Relaxed crystal structures

EuPtIn (Pnma), relaxed in PBE:
{"group": "Pnma", "cell": {"a": 7.407, "b": 4.5, "c": 8.555}, "sites": [["Eu", "4c", 0.0341, 0.25, 0.1794], ["Pt", "4c", 0.2653, 0.25, 0.8775], ["In", "4c", 0.147, 0.25, 0.5642]]}

YPtIn (Pnma), relaxed in PBE:
{"group": "Pnma", "cell": {"a": 7.05, "b": 4.541, "c": 8.316}, "sites": [["Y", "4c", 0.0295, 0.25, 0.1811], ["Pt", "4c", 0.2489, 0.25, 0.8845], ["In", "4c", 0.1508, 0.25, 0.5635]]}

LaPtIn (Pnma), relaxed in PBE:
{"group": "Pnma", "cell": {"a": 7.373, "b": 4.639, "c": 8.529}, "sites": [["La", "4c", 0.0368, 0.25, 0.1817], ["Pt", "4c", 0.2554, 0.25, 0.8837], ["In", "4c", 0.1443, 0.25, 0.5641]]}

YbPtIn (Pnma), relaxed in PBE:
{"group": "Pnma", "cell": {"a": 7.193, "b": 4.382, "c": 8.52}, "sites": [["Yb", "4c", 0.0342, 0.25, 0.1778], ["Pt", "4c", 0.2574, 0.25, 0.8748], ["In", "4c", 0.148, 0.25, 0.5633]]}

CePtIn (Pnma), relaxed in PBE:
{"group": "Pnma", "cell": {"a": 7.244, "b": 4.537, "c": 8.471}, "sites": [["Ce", "4c", 0.0298, 0.25, 0.1844], ["Pt", "4c", 0.2494, 0.25, 0.8884], ["In", "4c", 0.1492, 0.25, 0.5667]]}

PrPtIn (Pnma), relaxed in PBE:
{"group": "Pnma", "cell": {"a": 7.324, "b": 4.625, "c": 8.445}, "sites": [["Pr", "4c", 0.0315, 0.25, 0.1827], ["Pt", "4c", 0.2583, 0.25, 0.8863], ["In", "4c", 0.1484, 0.25, 0.5657]]}

NdPtIn (Pnma), relaxed in PBE:
{"group": "Pnma", "cell": {"a": 7.267, "b": 4.606, "c": 8.42}, "sites": [["Nd", "4c", 0.0314, 0.25, 0.1823], ["Pt", "4c", 0.2559, 0.25, 0.8858], ["In", "4c", 0.1485, 0.25, 0.5652]]}

YRhIn (Pnma), relaxed in PBE:
{"group": "Pnma", "cell": {"a": 7.06, "b": 4.315, "c": 8.476}, "sites": [["Y", "4c", 0.0373, 0.25, 0.1776], ["Rh", "4c", 0.2471, 0.25, 0.8745], ["In", "4c", 0.1432, 0.25, 0.5619]]}

YPdIn (Pnma), relaxed in PBE:
{"group": "Pnma", "cell": {"a": 7.041, "b": 4.569, "c": 8.311}, "sites": [["Y", "4c", 0.0327, 0.25, 0.1832], ["Pd", "4c", 0.2515, 0.25, 0.8833], ["In", "4c", 0.1527, 0.25, 0.5626]]}

ScPtIn (Pnma), relaxed in PBE:
{"group": "Pnma", "cell": {"a": 6.591, "b": 4.465, "c": 8.208}, "sites": [["Sc", "4c", 0.0273, 0.25, 0.1796], ["Pt", "4c", 0.2319, 0.25, 0.8865], ["In", "4c", 0.1571, 0.25, 0.5629]]}
